Relaxed structures: amorphous SiO2/HfO2 with an oxide layer of 75% Ge and 25% Tc

Each slab has the added oxide between SiO2 below and HfO2 above. Learned potentials melted, quenched and relaxed it. DFT then relaxed only its middle, for up to 12 steps.

A slab (Ge6Hf24O115Si24Tc2), relaxed in r2SCAN:
171
Lattice="10.5 0 0 0 10.5 0 0 0 30" pbc="T T F"
O 3.696 0.195 5.232
O 1.957 2.213 5.27
O 0.95 10.071 5.319
O 6.264 9.827 5.432
O 7.103 7.134 5.606
O 8.821 9.131 5.615
Si 2.177 0.62 5.692
O 6.562 4.452 5.7
O 9.173 5.46 5.696
O 1.336 4.87 5.786
O 0.394 7.495 5.947
O 3.919 3.954 6.045
Si 5.102 0.3 6.088
Si 2.313 3.588 6.136
Si 7.601 5.665 6.143
Si 7.304 8.705 6.06
Si 10.387 9.056 6.103
O 5.554 1.892 6.208
Si 0.138 5.901 6.297
Si 5.445 3.518 6.502
O 2.238 0.575 7.301
O 10.259 9.547 7.646
O 4.855 10.169 7.573
O 2.057 3.175 7.684
O 6.982 8.707 7.674
O 7.612 5.646 7.765
O 0.058 5.784 7.911
O 5.776 3.847 8.092
Si 1.889 1.726 8.368
Si 5.565 8.991 8.438
O 4.657 7.613 8.478
O 0.335 1.472 8.764
Si 6.919 4.729 8.896
O 2.119 6.885 9.002
Si 10.296 10.442 8.974
O 3.85 5.009 9.239
Si 0.89 5.851 9.295
Si 3.689 6.643 9.362
O 2.899 2.147 9.563
O 7.803 3.594 9.665
O 8.85 10.484 9.729
Si 2.968 3.791 9.941
O 1.478 4.457 9.929
O 5.767 9.431 9.939
O 6.569 5.751 10.148
O 0.905 10.012 10.149
O 10.352 6.379 10.399
O 3.898 7.063 10.89
Si 7.492 3.08 11.191
Si 8.575 0.336 11.316
O 5.989 2.541 11.341
O 3.635 3.512 11.383
Si 5.603 9.977 11.436
O 4.484 0.644 11.455
O 8.574 1.944 11.522
Si 7.05 5.818 11.736
Si 0.914 10.302 11.775
O 7.145 10.305 11.848
Si 4.508 2.225 11.903
Si 9.96 6.126 11.946
O 8.414 6.671 12.023
O 7.476 4.333 12.207
O 9.819 10.224 12.161
Si 4.52 7.322 12.341
O 1.546 1.168 12.4
O 10.14 4.576 12.398
O 5.068 8.834 12.439
O 1.811 9.126 12.428
O 5.788 6.348 12.594
O 0.512 6.947 12.857
O 3.251 7.107 13.338
Si 1.79 7.792 13.307
O 4.014 2.179 13.454
O 6.593 1.583 13.934
Ge 2.326 1.831 13.88
Ge 10.4 4.018 14.046
O 1.52 3.365 14.156
O 9.262 2.764 14.562
O 1.5 8.187 14.879
O 10.474 10.399 14.923
O 10.012 5.356 15.077
O 2.518 0.813 15.271
O 5.563 9.874 15.31
Tc 6.431 0.928 15.449
O 9.118 8.317 15.681
Tc 0.178 8.992 15.818
O 8.074 0.856 16.12
O 5.104 7.226 16.234
Ge 9.216 2.356 16.262
O 5.479 1.965 16.358
Ge 5.264 8.86 16.847
Hf 9.47 5.97 16.881
O 0.2 1.992 16.991
O 8.003 3.337 17.102
O 7.491 6.171 17.101
O 0.382 7.392 17.124
Hf 2.514 0.778 17.301
O 2.676 2.806 17.331
O 0.827 9.754 17.323
Ge 5.822 6.193 17.487
O 3.715 9.293 17.54
O 6.725 9.309 17.675
O 10.393 4.556 17.788
O 5.048 4.708 17.802
Hf 4.112 3.155 18.612
O 4.023 1.089 18.709
Hf 0.713 3.131 18.86
Ge 7.716 3.122 18.868
O 9.203 6.954 18.949
O 5.581 7.334 18.898
O 1.468 1.222 18.991
O 2.193 6.866 19.037
Hf 0.489 8.125 19.038
O 6.138 2.37 19.068
O 9.188 2.176 19.236
Hf 7.594 8.355 19.365
Hf 3.741 8.183 19.603
O 9.476 9.462 19.573
O 2.618 3.976 19.687
O 7.809 4.583 19.757
O 1.937 9.273 19.893
O 0.247 4.486 20.442
O 7.159 9.994 20.358
Hf 5.65 0.859 20.561
O 4.271 9.809 20.639
Hf 2.396 0.582 20.65
Hf 9.075 0.677 20.66
Hf 2.022 5.673 20.663
Hf 9.11 5.762 20.654
O 0.399 7.043 20.986
O 7.656 7.22 21.03
O 3.93 1.922 21.117
O 3.676 6.923 21.108
O 0.44 1.456 21.16
O 7.443 1.81 21.181
O 2.156 0.586 22.759
O 5.661 0.586 22.759
O 9.159 0.586 22.76
O 2.163 5.837 22.759
O 5.665 5.836 22.755
O 9.161 5.835 22.758
O 2.164 3.113 22.959
O 5.666 3.115 22.956
O 9.164 3.114 22.957
O 2.163 8.365 22.953
O 5.662 8.364 22.95
O 9.164 8.364 22.953
Hf 0.413 2.002 23.244
Hf 3.916 2.004 23.243
Hf 7.414 2.001 23.245
Hf 0.413 7.253 23.24
Hf 3.913 7.252 23.238
Hf 7.413 7.252 23.238
Hf 2.165 4.588 24.345
Hf 5.666 4.591 24.343
Hf 9.164 4.588 24.345
Hf 2.162 9.839 24.343
Hf 5.662 9.836 24.342
Hf 9.161 9.838 24.343
O 0.41 0.633 24.717
O 3.91 0.634 24.715
O 7.411 0.635 24.72
O 0.414 5.883 24.713
O 3.916 5.884 24.712
O 7.413 5.887 24.716
O 0.413 3.442 24.773
O 3.917 3.444 24.77
O 7.414 3.445 24.77
O 0.412 8.693 24.765
O 3.913 8.692 24.766
O 7.41 8.693 24.762

A slab (Ge6Hf24O115Si24Tc2), relaxed in r2SCAN:
171
Lattice="10.5 0 0 0 10.5 0 0 0 30" pbc="T T F"
O 8.274 3.358 5.186
O 6.327 1.685 5.267
O 5.627 4.313 5.501
O 10.084 5.055 5.595
O 4.597 10.316 5.627
O 1.891 0.118 5.726
Si 6.782 3.162 5.757
O 0.167 2.249 5.9
Si 9.652 3.538 6.041
O 1.067 7.062 6.048
O 9.786 10.264 6.026
O 9.02 7.674 6.067
O 7.184 9.766 6.129
Si 5.993 0.391 6.195
O 3.303 5.57 6.342
O 3.271 8.268 6.267
Si 3.222 9.884 6.347
Si 0.534 0.724 6.429
Si 10.114 6.482 6.405
Si 8.67 9.215 6.557
Si 4.653 4.762 6.766
Si 2.508 6.942 6.759
O 6.888 3.154 7.386
O 4.352 3.371 7.603
O 9.363 3.619 7.625
O 5.704 0.952 7.718
O 5.41 5.811 7.732
O 3.261 10.345 7.899
O 9.987 6.098 7.997
O 0.81 0.624 8.059
Si 5.638 2.513 8.192
O 8.748 9.251 8.179
O 2.224 7.022 8.352
Si 9.175 4.836 8.663
O 6.569 7.898 8.677
Si 2.168 0.381 8.948
O 7.698 5.417 8.927
Si 6.348 6.304 8.932
Si 7.688 8.861 9.299
O 2.798 1.833 9.706
O 7.072 10.276 9.684
O 5.728 2.11 9.771
O 9.539 4.063 10.021
Si 1.791 7.085 9.953
O 5.675 5.931 10.336
O 2.06 9.972 10.251
O 1.467 5.591 10.446
Si 5.971 0.624 10.466
O 0.489 7.936 10.533
O 8.375 8.023 10.485
O 3.149 7.739 10.648
O 4.676 10.117 10.615
Si 3.202 2.755 11.034
Si 3.334 9.294 11.007
O 4.459 3.816 11.13
Si 9.684 8.525 11.319
O 9.569 10.171 11.26
Si 8.945 3.783 11.517
O 7.333 4.103 11.459
Si 5.811 4.757 11.458
O 1.869 3.404 11.652
O 6.686 0.926 11.876
Si 1.185 4.87 11.906
O 9.114 2.248 12.041
Ge 8.418 0.661 12.196
O 3.696 1.652 12.22
O 10.103 4.655 12.318
O 3.135 9.484 12.645
O 5.723 5.473 12.866
O 9.417 8.056 12.853
O 1.95 5.797 12.965
O 6.794 7.914 13.491
Tc 3.498 0.509 13.596
O 8.228 10.245 13.664
Si 8.233 8.612 13.882
Si 5.851 6.641 13.991
O 4.274 7.066 14.182
Ge 2.966 5.888 14.413
O 4.896 0.367 14.472
O 2.224 0.881 14.581
O 3.565 4.205 14.564
O 8.068 3.583 14.822
O 10.3 2.254 14.912
O 6.536 6.046 15.291
O 8.572 8.447 15.442
O 1.951 6.487 15.682
Tc 9.033 2.734 15.899
O 9.391 5.749 16.029
O 8.393 1.058 16.322
Ge 3.424 3.815 16.316
O 1.722 3.916 16.508
Ge 8.845 7.261 16.7
O 4.409 5.116 16.92
Hf 0.703 5.559 16.939
O 3.961 2.32 17.059
Hf 6.367 5.227 17.118
O 9.9 3.545 17.196
O 7.188 3.447 17.336
O 10.352 7.518 17.586
O 7.421 7.008 17.752
Ge 8.159 0.588 18.004
O 8.656 9.481 18.485
O 6.595 0.985 18.589
O 1.757 9.332 18.552
Ge 3.531 1.949 18.759
O 1.111 5.181 18.937
O 3.914 0.283 19.043
O 9.269 1.571 18.97
O 1.948 2.507 19.15
O 5.893 4.883 19.079
O 5.427 8.92 19.324
Hf 6.873 3.085 19.421
Hf 0.142 8.652 19.396
Hf 0.121 3.265 19.525
O 8.713 4.181 19.48
Hf 7.256 8.293 19.645
Hf 3.321 8.795 19.65
O 4.865 2.417 19.89
O 3.784 6.773 20.016
O 9.155 7.281 20.013
Hf 5.467 0.366 20.545
O 1.512 7.698 20.511
Hf 1.931 5.785 20.741
Hf 5.193 5.576 20.825
O 7.152 1.724 20.937
Hf 8.619 5.6 20.884
O 6.817 6.836 20.879
Hf 9.018 0.885 21.014
O 10.206 9.772 21.031
O 7.179 9.7 21.129
O 10.367 2.248 21.167
O 0.091 4.805 21.22
O 6.937 4.349 21.323
O 3.479 4.571 21.321
O 3.797 9.704 21.325
O 1.788 0.431 22.95
O 5.289 0.435 22.952
O 8.779 0.435 22.951
O 1.788 5.682 22.955
O 5.289 5.686 22.956
O 8.78 5.687 22.957
O 1.791 3.156 23.146
O 8.79 3.159 23.149
O 1.79 8.405 23.148
O 8.789 8.408 23.149
O 5.293 3.158 23.151
O 5.29 8.408 23.152
Hf 0.041 4.271 23.437
Hf 3.541 4.271 23.437
Hf 7.04 4.276 23.44
Hf 0.041 9.52 23.433
Hf 3.542 9.52 23.434
Hf 7.04 9.525 23.437
Hf 1.791 1.684 24.533
Hf 5.291 1.685 24.537
Hf 8.789 1.686 24.535
Hf 1.79 6.935 24.538
Hf 5.291 6.936 24.541
Hf 8.789 6.937 24.541
O 0.038 0.39 24.903
O 3.54 0.39 24.905
O 7.039 0.392 24.913
O 0.039 5.641 24.908
O 3.54 5.64 24.911
O 7.038 5.643 24.919
O 0.042 2.831 24.962
O 3.54 2.831 24.963
O 7.042 2.833 24.964
O 0.041 8.083 24.963
O 3.54 8.083 24.965
O 7.042 8.084 24.966

A slab (Ge6Hf24O115Si24Tc2), relaxed in r2SCAN:
171
Lattice="10.5 0 0 0 10.5 0 0 0 30" pbc="T T F"
O 10.432 10.447 5.034
O 2.629 0.649 5.134
O 0.204 5.222 5.131
O 7.85 9.579 5.157
O 0.784 2.546 5.312
O 2.8 4.302 5.251
O 8.093 5.905 5.322
O 5.471 4.987 5.363
O 6.049 7.687 5.516
O 9.876 7.841 5.485
O 5.212 10.276 5.53
Si 1.084 0.961 5.615
Si 1.238 4.073 5.713
Si 9.383 9.387 5.726
O 4.524 2.376 5.847
Si 6.55 6.152 5.83
Si 9.622 6.257 5.832
Si 4.257 4.004 5.946
Si 6.425 9.243 5.914
Si 4.026 0.804 6.003
O 1.032 0.646 7.203
O 1.184 4.244 7.324
O 9.28 9.691 7.332
O 6.723 6.075 7.424
O 3.598 0.367 7.536
O 4.113 4.438 7.504
O 9.85 6.064 7.451
O 6.734 9.429 7.517
Si 2.177 0.593 8.325
Si 0.467 5.274 8.345
Si 8.024 10.09 8.28
O 7.815 1.216 8.37
O 5.628 2.714 8.65
O 2.149 2.211 8.846
Si 4.857 4.058 8.895
Si 6.581 6.373 8.942
O 1.372 6.377 9.122
O 5.373 7.436 9.069
O 9.953 4.349 9.318
Si 6.773 1.904 9.415
O 5.938 5.026 9.553
O 7.89 6.73 9.78
O 8.129 9.56 9.807
O 2.151 10.4 9.823
O 3.877 3.749 10.101
O 5.875 0.82 10.248
Si 2.415 3.122 10.165
O 7.733 2.884 10.256
Si 9.079 3.756 10.56
Si 1.974 6.045 10.604
Si 4.85 7.375 10.595
O 1.632 4.46 10.652
O 3.516 6.474 10.749
O 4.465 8.904 10.826
Si 5.219 10.253 11.285
Si 2.371 0.557 11.361
O 2.256 2.161 11.416
O 10.026 2.71 11.415
O 8.467 4.996 11.446
Si 8.048 9.47 11.437
Si 7.747 6.554 11.456
O 6.069 6.827 11.533
O 1.185 6.754 11.837
O 8.512 7.975 11.9
O 3.878 0.388 11.977
O 8.917 0.144 12.083
O 6.545 9.726 12.062
O 1.078 0.209 12.295
Ge 10.167 1.285 12.43
O 5.305 4.395 13.154
O 7.66 6.133 13.268
Si 1.326 6.452 13.422
O 2.589 5.366 13.503
Ge 6.981 4.53 13.619
O 7.686 2.97 13.677
O 10.398 5.916 13.986
O 9.925 1.793 14.096
Ge 4.17 5.268 14.179
O 1.664 7.823 14.245
O 4.934 6.872 14.269
O 4.766 9.551 14.357
Si 8.47 2.055 14.823
Hf 8.84 6.611 14.93
O 7.66 0.665 15.042
O 7.073 8.219 15.185
O 7.226 5.055 15.374
Tc 5.277 8.335 15.351
O 9.635 8.326 15.379
O 4.454 4.489 15.754
O 1.658 5.584 15.828
Ge 1.8 8.155 15.954
Hf 8.463 9.722 16.135
O 3.457 7.538 16.192
O 1.916 9.883 16.189
O 8.511 2.825 16.268
O 9.875 0.541 16.582
Ge 5.951 4.922 16.589
O 9.64 5.696 16.689
O 5.158 9.069 16.906
O 5.853 6.604 17.036
O 0.675 3.541 17.139
Tc 0.78 5.206 17.212
Ge 0.922 0.302 17.283
O 0.967 7.543 17.436
O 7.913 9.059 17.911
O 6.362 4.118 18.05
O 2.717 5.5 18.079
Hf 4.249 7.158 18.099
O 1.835 1.461 18.215
Hf 8.249 2.801 18.247
O 6.843 1.587 18.721
O 0.31 9.982 18.779
O 2.974 8.483 18.918
O 0.465 5.281 19.155
O 9.737 2.049 19.376
O 8.31 4.533 19.448
Hf 0.974 8.228 19.396
O 5.529 8.274 19.407
Hf 7.504 8.529 19.694
O 4.533 5.96 19.762
Hf 2.82 4.866 19.945
O 9.562 7.585 19.899
Hf 0.923 1.357 19.986
O 4.509 3.446 20.064
Hf 6.218 4.769 20.225
O 4.317 0.339 20.339
Hf 5.677 1.775 20.304
Hf 9.517 5.646 20.47
Hf 3.99 9.028 20.573
O 1.798 3.143 20.662
O 1.959 6.693 20.663
O 7.217 10.168 20.735
O 7.435 6.554 20.831
O 1.774 9.943 20.763
O 6.874 3.153 21.144
O 5.408 8.568 22.112
O 0.198 5.129 22.17
O 0.392 1.349 22.331
O 5.538 5.261 22.259
O 0.399 8.312 22.437
O 2.865 8.426 22.426
O 5.677 1.461 22.483
O 2.943 4.964 22.485
O 2.882 1.308 22.571
Hf 2.042 3.172 22.713
Hf 1.836 6.627 22.731
Hf 6.869 10.121 22.719
O 8.137 4.665 22.775
Hf 1.754 10.123 22.795
Hf 7.079 6.491 22.902
O 8.113 8.517 22.946
O 8.188 1.033 23.371
Hf 4.353 8.399 23.84
Hf 6.99 2.97 23.861
Hf 9.716 4.851 23.959
Hf 4.472 5.1 23.994
Hf 9.775 8.192 23.997
Hf 4.404 1.213 24.093
Hf 9.949 1.513 24.092
O 0.713 3.176 24.238
O 3.629 3.177 24.163
O 0.522 6.603 24.301
O 3.209 6.717 24.329
O 5.701 6.929 24.276
O 5.648 9.936 24.288
O 8.582 6.543 24.419
O 0.121 10.087 24.445
O 3.098 10.06 24.402
O 8.8 3.123 24.801
O 6.161 4.456 24.78
O 5.93 1.903 25.1

A slab (Ge6Hf24O115Si24Tc2), relaxed in r2SCAN:
171
Lattice="10.5 0 0 0 10.5 0 0 0 30" pbc="T T F"
O 8.019 7.15 5.239
O 6.321 9.27 5.344
O 5.318 6.712 5.491
O 4.869 4.063 5.632
O 8.17 0.663 5.694
Si 6.573 7.713 5.817
O 5.598 1.404 5.866
O 0.346 6.641 5.886
O 3.066 2.214 6.044
Si 6.651 0.181 6.131
O 2.818 5.676 6.138
Si 4.449 5.534 6.232
O 0.367 1.914 6.282
Si 9.285 6.987 6.278
Si 4.62 2.615 6.364
O 8.524 3.012 6.463
Si 9.27 1.555 6.559
O 1.88 10.378 6.609
Si 1.857 1.486 6.841
Si 1.638 6.504 6.888
O 9.398 8.479 6.93
O 8.886 5.684 7.16
O 2.342 7.92 7.208
O 6.735 7.722 7.437
Si 8.494 4.187 7.576
O 6.513 10.289 7.729
O 4.791 5.529 7.827
Si 1.972 9.331 7.843
O 9.37 0.597 7.883
O 4.869 2.918 7.966
Si 9.541 9.507 8.186
O 7.057 4.287 8.276
O 2.27 1.735 8.429
O 1.124 5.967 8.355
Si 6.81 8.898 8.547
O 9.59 3.572 8.604
Si 5.484 4.293 8.621
O 0.569 9.319 8.679
O 3.149 9.835 8.835
O 8.336 9.031 9.157
Si 2.639 0.704 9.646
O 5.867 8.791 9.873
Si 1.251 5.951 9.954
Si 9.863 3.8 10.174
O 5.212 4.312 10.175
O 1.245 0.326 10.393
O 2.445 4.965 10.491
O 10.354 5.309 10.475
O 1.531 7.424 10.572
O 0.44 2.761 10.769
O 3.505 1.342 10.9
O 8.469 3.525 10.912
O 6.249 6.595 11.078
Si 5.557 8.073 11.318
Si 0.509 1.284 11.428
Si 5.634 5.172 11.464
O 3.923 7.964 11.509
O 9.535 0.804 11.857
Si 2.4 7.594 11.948
Si 2.881 4.906 12.069
Si 3.041 1.791 12.43
Si 7.868 3.453 12.382
O 6.472 4.185 12.377
O 4.359 5.441 12.365
O 2.895 3.394 12.592
O 1.507 1.304 12.71
O 2.091 6.169 12.744
O 6.171 8.665 12.693
O 7.594 1.928 12.852
O 1.848 8.76 12.899
O 8.737 4.23 13.5
O 3.985 1.148 13.583
Tc 8.864 0.807 13.654
O 10.099 9.99 13.883
O 7.853 6.82 14.126
Ge 1.144 9.251 14.39
O 7.582 10.441 14.431
O 9.515 1.959 14.635
Hf 6.88 8.441 14.602
Ge 7.862 5.188 14.682
O 6.105 4.879 14.904
Si 3.714 0.542 15.075
O 2.261 10.325 15.123
O 4.892 9.945 15.513
O 0.435 8.2 15.563
O 5.507 7.579 15.858
O 8.715 4.671 16.13
O 3.62 1.64 16.24
Ge 5.308 5.767 16.184
O 8.198 8.606 16.153
O 9.934 0.267 16.668
O 3.711 5.566 16.718
Ge 9.801 9.039 16.68
Ge 4.634 8.883 16.995
O 3.012 8.29 17.09
O 6.711 2.684 17.322
O 0.877 2.393 17.444
Ge 7.815 4.044 17.492
O 6.469 5.445 17.48
Hf 2.661 1.845 17.944
Hf 3.023 6.662 18.341
O 10.425 8.683 18.292
O 4.905 10.278 18.292
Hf 10.09 1.192 18.395
O 1.122 6.235 18.44
O 5.117 7.831 18.451
O 8.918 2.947 18.57
O 8.059 0.269 18.736
O 1.537 0.424 18.842
Hf 6.311 1.346 18.773
O 2.217 3.801 18.832
O 8.333 5.279 18.879
O 8.129 7.815 18.991
O 4.42 2.396 19.058
Hf 6.526 6.584 19.321
Hf 9.946 6.826 19.268
O 4.579 5.504 19.402
O 2.881 8.142 19.888
O 6.731 2.844 20.171
Hf 4.67 9.244 20.251
Hf 8.216 9.406 20.273
Hf 1.301 9.465 20.265
O 0.134 2.97 20.429
Hf 4.955 3.847 20.378
Hf 8.557 3.926 20.384
Tc 1.689 3.871 20.489
O 9.943 0.2 20.556
O 6.353 0.166 20.666
O 6.327 8.099 20.711
O 10.147 8.16 20.704
O 6.655 5.224 20.848
O 2.504 5.439 20.798
O 9.97 5.402 20.818
O 3.061 10.463 20.88
O 2.92 2.811 21.059
O 1.234 4.223 22.456
O 4.729 4.225 22.458
O 8.238 4.227 22.458
O 1.229 9.474 22.451
O 4.739 9.475 22.452
O 8.233 9.477 22.451
O 1.238 1.502 22.639
O 4.732 1.503 22.644
O 8.235 1.502 22.644
O 1.235 6.749 22.649
O 4.734 6.751 22.646
O 8.232 6.752 22.647
Hf 2.984 0.385 22.93
Hf 6.483 0.386 22.932
Hf 9.985 0.383 22.931
Hf 2.984 5.632 22.941
Hf 6.483 5.635 22.938
Hf 9.983 5.633 22.941
Hf 1.236 2.967 24.037
Hf 4.733 2.968 24.039
Hf 8.237 2.968 24.037
Hf 1.234 8.218 24.035
Hf 4.735 8.22 24.035
Hf 8.234 8.223 24.036
O 2.979 4.258 24.415
O 6.484 4.261 24.409
O 9.988 4.261 24.415
O 2.981 9.509 24.398
O 6.486 9.514 24.407
O 9.983 9.512 24.406
O 2.983 1.815 24.464
O 6.483 1.821 24.46
O 9.987 1.818 24.457
O 2.986 7.069 24.467
O 6.482 7.072 24.464
O 9.982 7.071 24.464

A slab (Ge6Hf24O115Si24Tc2), relaxed in r2SCAN:
171
Lattice="10.5 0 0 0 10.5 0 0 0 30" pbc="T T F"
O 5.676 0.878 5.229
O 5.989 3.707 5.361
O 4.788 8.552 5.445
O 7.83 5.786 5.636
O 5.156 6.067 5.991
Si 5.198 10.013 6.048
Si 5.959 2.256 6.111
Si 6.423 5.077 6.137
O -0.001 6.681 6.084
O 2.629 6.923 6.123
Si 4.192 7.309 6.351
O 2.158 2.069 6.505
O 1.403 4.589 6.5
Si 8.938 6.659 6.491
O 8.448 8.192 6.484
O 8.978 0.225 6.719
O 7.445 2.252 6.734
O 3.774 10.405 6.717
Si 1.363 6.176 6.824
O 10.113 2.678 7.027
O 6.44 9.789 7.069
O 4.737 2.256 7.211
Si 1.163 3.161 7.187
Si 3.377 1.341 7.301
Si 8.837 1.728 7.332
Si 8.029 9.513 7.277
O 6.666 4.734 7.731
O 4.245 7.67 7.948
O 8.926 6.031 8.002
O 1.363 6.406 8.451
O 6.693 7.176 8.572
O 1.645 3.34 8.742
Si 7.486 5.762 8.685
O 2.813 1.052 8.798
O 8.643 1.626 8.939
O 8.263 9.516 8.887
Si 5.213 7.354 9.189
O 0.142 10.312 9.499
Si 9.067 0.201 9.63
Si 2.395 2.283 9.763
Si 0.557 6.359 9.939
O 5.103 8.848 9.946
O 7.761 4.966 10.076
O 0.16 4.786 10.285
O 4.863 6.287 10.338
O 9.48 6.798 10.396
O 2.518 9.489 10.363
O 3.807 2.709 10.459
Si 1.231 10.413 10.704
O 1.503 1.523 10.893
Si 9.165 5.209 10.869
Si 3.988 9.346 11.024
O 8.749 0.294 11.179
O 1.227 7.171 11.232
O 6.285 1.689 11.259
Si 4.691 1.865 11.559
O 4.214 0.311 11.719
Si 4.999 6.818 11.91
O 6.538 7.325 12.104
O 4.027 8.119 12.113
O 0.616 9.819 12.078
Ge 7.5 0.85 12.216
O 9.084 4.558 12.338
Ge 0.26 8.152 12.418
O 4.565 5.537 12.786
O 9.038 8.023 12.755
O 4.542 2.791 12.883
O 7.043 9.844 12.99
Si 7.464 8.255 13.084
O 8.246 2.058 13.223
O 6.738 4.217 13.216
Si 8.24 3.682 13.447
Si 5.155 4.188 13.454
O 0.953 8.006 14.031
O 7.08 7.674 14.547
O 3.67 7.378 14.647
O 8.779 3.93 14.936
O 4.85 4.175 15.039
O 5.309 9.448 15.245
Ge 0.328 7.801 15.63
O 4.38 1.324 15.668
O 9.385 6.851 15.683
Tc 3.954 8.617 15.724
O 2.635 9.798 15.847
O 8.792 0.228 15.974
O 0.81 1.241 16.059
Ge 5.168 2.832 16.106
Ge 7.724 7.275 16.11
O 1.521 6.702 16.363
O 6.771 2.849 16.748
O 7.27 5.73 16.757
Hf 2.797 1.2 16.9
Hf 8.321 4.102 16.86
O 0.043 9.052 16.863
Tc 10.019 0.577 17.049
O 0.167 4.366 17.095
O 7.322 8.564 17.177
O 3.85 3.01 17.288
O 4.211 7.956 17.336
Si 0.905 5.75 17.504
O 9.459 2.101 17.827
O 0.689 0.15 18.482
O 3.199 0.124 18.474
O 10.419 6.608 18.462
O 1.899 2.413 18.688
O 2.012 5.188 18.66
O 8.768 10.156 18.741
O 8.87 4.424 18.939
O 5.216 4.792 18.852
Ge 7.224 8.951 18.93
O 5.782 10.147 18.859
Hf 0.18 3.539 19.128
Hf 3.603 3.761 19.156
O 1.998 8.207 19.179
Hf 10.492 8.67 19.188
Hf 4.037 8.797 19.247
O 5.92 7.767 19.479
O 8.517 7.836 19.587
Hf 1.974 0.817 20.142
O 7.256 2.024 20.241
O 3.958 2.114 20.25
Hf 9.072 6.022 20.301
Hf 5.624 0.942 20.414
Hf 8.853 0.894 20.42
O 0.065 2.034 20.426
Hf 5.444 6.019 20.358
Hf 1.937 6.493 20.451
O 3.787 7.314 20.622
O 0.331 4.8 20.739
O 0.183 7.373 20.846
O 0.282 10.028 20.806
O 3.714 10.098 20.845
O 3.579 4.859 20.873
O 7.257 5.297 20.875
O 7.285 9.995 20.873
O 1.99 0.745 22.488
O 5.489 0.748 22.489
O 8.982 0.75 22.489
O 1.991 5.995 22.487
O 5.488 5.998 22.487
O 8.982 5.999 22.488
O 1.994 3.469 22.679
O 5.494 3.471 22.685
O 8.994 3.473 22.685
O 1.995 8.719 22.68
O 5.495 8.722 22.685
O 8.993 8.723 22.685
Hf 0.244 4.585 22.971
Hf 3.744 4.586 22.972
Hf 7.243 4.589 22.974
Hf 0.245 9.835 22.972
Hf 3.745 9.836 22.973
Hf 7.243 9.839 22.976
Hf 1.994 2 24.072
Hf 5.494 2.001 24.075
Hf 8.993 2.003 24.074
Hf 1.994 7.249 24.07
Hf 5.494 7.249 24.073
Hf 8.993 7.252 24.073
O 0.241 0.706 24.441
O 3.744 0.706 24.444
O 7.239 0.71 24.449
O 0.241 5.956 24.44
O 3.744 5.955 24.443
O 7.239 5.959 24.446
O 0.246 3.147 24.498
O 3.742 3.148 24.499
O 7.245 3.151 24.5
O 0.246 8.397 24.497
O 3.743 8.397 24.499
O 7.245 8.4 24.501
